Relaxed point defects in SbY3Te6 (C2/m)

Each is one defect in a periodic cell, named by the atoms that it adds and removes. Nearby atoms may have rearranged, and its site needn't be the most stable one. Unless it was free, the lattice is the bulk crystal's, which may come from another functional.

One Sb vacancy (Sb5Te36Y18), relaxed in r2SCAN+rVV10:
59
Lattice="0 12.995 0 11.2704 -6.4975 -0.0031 5.0144 -12.995 -14.1935" pbc="T T T"
Sb 8.769 -12.994 -14.172
Te 13.784 -12.996 -12.452
Te 10.058 -6.498 -12.459
Te 10.017 -10.83 -12.433
Te 6.272 -8.671 -12.441
Te 13.766 -8.645 -12.448
Te 6.271 -4.325 -12.443
Te 13.767 -4.35 -12.448
Te 10.017 -2.165 -12.435
Te 6.262 0.001 -12.446
Y 15.057 -15.115 -10.73
Y 11.34 -12.996 -10.689
Y 15.057 -10.877 -10.731
Y 7.484 -10.796 -10.669
Y 7.483 -6.497 -10.733
Y 7.484 -2.199 -10.671
Y 11.279 -8.644 -10.641
Y 15.017 -6.497 -10.638
Y 11.28 -4.351 -10.643
Te 12.558 -10.828 -8.867
Te 8.772 -8.622 -8.868
Te 4.999 -6.498 -8.86
Te 8.772 -4.371 -8.871
Te 5 -2.166 -8.856
Te 12.558 -2.167 -8.866
Te 8.753 0 -8.873
Te 5 2.167 -8.854
Te 12.513 -6.497 -8.847
Sb 6.312 0 -7.157
Sb 13.775 0 -7.1
Sb 9.973 -6.495 -7.044
Te 3.772 0.001 -5.351
Te 11.287 -8.661 -5.348
Te 7.531 -6.492 -5.329
Te 3.73 -4.33 -5.336
Te 11.285 -4.33 -5.343
Te 7.515 -2.122 -5.329
Te 11.288 -0.001 -5.342
Te 7.513 2.126 -5.33
Te 3.728 4.331 -5.333
Y 5.007 -2.147 -3.557
Y 1.268 0.001 -3.56
Y 5.006 2.147 -3.557
Y 8.801 -4.295 -3.528
Y 8.804 0.004 -3.464
Y 8.801 4.301 -3.535
Y 1.229 4.378 -3.469
Y 4.946 6.499 -3.512
Y 1.231 8.62 -3.475
Te 10.022 -6.496 -1.755
Te 6.268 -4.332 -1.766
Te 10.015 -2.169 -1.757
Te 2.52 -2.147 -1.752
Te 2.52 2.149 -1.751
Te 10.019 2.181 -1.763
Te 6.27 4.334 -1.768
Te 2.501 6.501 -1.75
Te 6.229 0 -1.74
Sb 7.517 6.496 -0.026
